Relaxed structures: R-3m PtTe(0001) on Fd-3m Ge(111)

7 cells of PtTe(0001) on 7 of Ge(111), with [14-50] along [2-31]; the film is strained by +1.0% and +1.0% in the plane and −1.1% along its normal. The learned potential PET-MAD placed the film on the substrate, for up to three pairs of terminations. DFT then relaxed up to 6 Å on each side of the interface, with the rest of the substrate held and the rest of the film rigid, and the same atoms of each slab alone.

The interface (98 Ge, 7 H, 28 Pt and 28 Te atoms), relaxed in r2SCAN+rVV10:
161
Lattice="-2.0004 10.3944 0 -8.0016 -6.9296 0 0 0 50.4" pbc="T T F"
H -7.991 -2.309 7.634
H -3.99 -2.309 7.634
H -5.991 1.156 7.634
H -1.99 1.156 7.634
H -7.991 4.621 7.634
H -3.99 4.621 7.634
H -1.99 8.085 7.634
Ge -7.993 -2.308 9.176
Ge -3.992 -2.308 9.176
Ge -5.992 1.157 9.176
Ge -1.992 1.157 9.176
Ge -7.993 4.622 9.176
Ge -3.992 4.622 9.176
Ge -1.992 8.086 9.176
Ge -7.994 -4.618 9.955
Ge -5.993 -1.153 9.955
Ge -1.992 -1.153 9.955
Ge -7.994 2.312 9.955
Ge -3.993 2.312 9.955
Ge -5.993 5.776 9.955
Ge -1.992 5.776 9.955
Ge -7.994 -4.619 12.4
Ge -5.994 -1.154 12.4
Ge -1.993 -1.154 12.4
Ge -7.994 2.31 12.4
Ge -3.993 2.31 12.4
Ge -5.994 5.775 12.4
Ge -1.993 5.775 12.4
Ge -5.994 -3.464 13.223
Ge -7.995 0 13.223
Ge -3.994 0 13.223
Ge -9.995 3.465 13.223
Ge -5.994 3.465 13.223
Ge -1.994 3.465 13.223
Ge -3.994 6.93 13.223
Ge -6.001 -3.465 15.672
Ge -8.002 0 15.672
Ge -4.001 0 15.672
Ge 0 0 15.672
Ge -6.001 3.465 15.672
Ge -2 3.465 15.672
Ge -4.001 6.93 15.672
Ge -8.002 -2.31 16.488
Ge -4.001 -2.31 16.488
Ge -6.001 1.155 16.488
Ge -2 1.155 16.488
Ge -8.002 4.62 16.488
Ge -4.001 4.62 16.488
Ge -2 8.084 16.488
Ge -8.002 -2.31 18.938
Ge -4.001 -2.31 18.938
Ge -6.001 1.155 18.938
Ge -2 1.155 18.938
Ge -8.002 4.62 18.938
Ge -4.001 4.62 18.938
Ge -2 8.084 18.938
Ge -8.002 -4.62 19.755
Ge -6.001 -1.155 19.755
Ge -2 -1.155 19.755
Ge -8.002 2.31 19.755
Ge -4.001 2.31 19.755
Ge -6.001 5.775 19.755
Ge -2 5.775 19.755
Ge -8.002 -4.62 22.205
Ge -6.001 -1.155 22.205
Ge -2 -1.155 22.205
Ge -8.002 2.31 22.205
Ge -4.001 2.31 22.205
Ge -6.001 5.775 22.205
Ge -2 5.775 22.205
Ge -6.001 -3.465 23.021
Ge -8.002 0 23.021
Ge -4.001 0 23.021
Ge 0 0 23.021
Ge -6.001 3.465 23.021
Ge -2 3.465 23.021
Ge -4.001 6.93 23.021
Ge -7.998 -6.903 25.466
Ge -6.02 -3.456 25.487
Ge -8.002 0.012 25.489
Ge -3.996 -0.01 25.467
Ge -6.003 3.462 25.491
Ge -2.025 3.472 25.465
Ge -3.995 6.95 25.488
Ge -8.043 -2.309 26.294
Ge -4.011 -2.312 26.299
Ge -5.973 1.135 26.311
Ge -2.006 1.159 26.27
Ge -7.999 4.623 26.309
Ge -4.006 4.638 26.299
Ge -1.99 8.133 26.302
Ge -2 1.153 28.715
Ge -8.094 -2.328 28.757
Ge -4.017 -2.282 28.766
Ge -5.953 1.091 28.787
Ge -8.044 4.621 28.781
Ge -3.997 4.63 28.77
Ge -2.004 8.179 28.771
Ge -6.022 5.779 29.485
Ge -6.087 -1.256 29.617
Ge -7.902 2.294 29.592
Ge -3.933 2.325 29.613
Ge -2.048 5.892 29.595
Ge -8.053 -4.663 29.673
Ge -2.054 -1.099 29.66
Te -2.983 3.138 32.133
Te -7.849 -6.116 32.154
Te -7.148 -2.182 32.177
Te -3.443 -0.713 32.165
Te -6.757 1.815 32.171
Te -6.086 5.727 32.184
Te -2.374 7.098 32.17
Pt -6.363 -4.368 33.39
Pt -5.803 -0.351 33.4
Pt -2.083 1.088 33.43
Pt -8.974 2.06 33.425
Pt -5.222 3.587 33.364
Pt -1.477 5.033 33.411
Pt -4.669 7.529 33.381
Pt -4.949 -2.496 34.845
Pt -4.382 1.469 34.846
Pt -7.524 3.88 34.85
Pt -3.781 5.377 34.841
Pt -1.242 -1.068 34.861
Pt -8.09 -0.079 34.883
Pt -0.62 2.903 34.858
Te -6.089 5.731 36.022
Te -7.805 -6.188 36.086
Te -7.214 -2.212 36.102
Te -3.527 -0.668 36.075
Te -6.664 1.744 36.074
Te -2.898 3.254 36.088
Te -2.38 7.2 36.09
Te -6.32 -4.325 38.821
Te -5.749 -0.365 38.821
Te -2.034 1.12 38.821
Te -8.892 2.11 38.821
Te -5.177 3.595 38.821
Te -1.462 5.08 38.821
Te -4.606 7.555 38.821
Pt -4.891 -2.512 40.046
Pt -8.035 -0.037 40.046
Pt -4.32 1.448 40.046
Pt -0.605 2.933 40.046
Pt -7.463 3.923 40.046
Pt -3.748 5.408 40.046
Pt -3.177 9.368 40.046
Pt -7.748 -6.142 41.52
Pt -7.177 -2.182 41.52
Pt -3.462 -0.697 41.52
Pt -6.605 1.778 41.52
Pt -2.89 3.263 41.52
Pt -6.034 5.737 41.52
Pt -2.319 7.222 41.52
Te -6.32 -4.328 42.722
Te -5.748 -0.368 42.722
Te -2.033 1.117 42.722
Te -8.892 2.107 42.722
Te -5.176 3.592 42.722
Te -1.461 5.077 42.722
Te -4.605 7.552 42.722

The strained slab of R-3m PtTe(0001) alone (28 Pt and 28 Te atoms), relaxed in r2SCAN+rVV10:
56
Lattice="-2.0004 10.3944 0 -8.0016 -6.9296 0 0 0 24" pbc="T T F"
Te -7.83 -6.165 6.732
Te -7.258 -2.205 6.732
Te -3.543 -0.721 6.732
Te -6.687 1.754 6.732
Te -2.972 3.239 6.732
Te -6.115 5.714 6.732
Te -2.4 7.199 6.732
Pt -6.395 -4.352 7.945
Pt -5.824 -0.393 7.945
Pt -2.109 1.092 7.944
Pt -8.967 2.082 7.944
Pt -5.252 3.567 7.944
Pt -1.537 5.052 7.945
Pt -4.681 7.527 7.944
Pt -4.963 -2.533 9.4
Pt -1.248 -1.048 9.399
Pt -8.107 -0.058 9.4
Pt -4.392 1.427 9.4
Pt -0.677 2.912 9.4
Pt -7.535 3.902 9.4
Pt -3.82 5.387 9.4
Te -7.819 -6.169 10.634
Te -7.247 -2.209 10.634
Te -3.532 -0.724 10.634
Te -6.676 1.75 10.634
Te -2.961 3.235 10.634
Te -6.104 5.71 10.634
Te -2.389 7.195 10.634
Te -6.384 -4.338 13.357
Te -5.813 -0.378 13.357
Te -2.098 1.107 13.357
Te -8.956 2.097 13.357
Te -5.241 3.582 13.357
Te -1.526 5.067 13.357
Te -4.67 7.542 13.357
Pt -4.955 -2.525 14.583
Pt -1.24 -1.04 14.583
Pt -8.099 -0.05 14.583
Pt -4.384 1.435 14.583
Pt -0.669 2.92 14.583
Pt -7.527 3.91 14.583
Pt -3.812 5.395 14.583
Pt -7.812 -6.155 16.057
Pt -7.241 -2.195 16.057
Pt -3.526 -0.71 16.057
Pt -6.669 1.765 16.057
Pt -2.954 3.25 16.057
Pt -6.098 5.724 16.057
Pt -2.383 7.209 16.057
Te -6.384 -4.34 17.258
Te -5.812 -0.381 17.258
Te -2.097 1.104 17.258
Te -8.956 2.094 17.258
Te -5.241 3.579 17.258
Te -1.526 5.064 17.258
Te -4.669 7.539 17.258
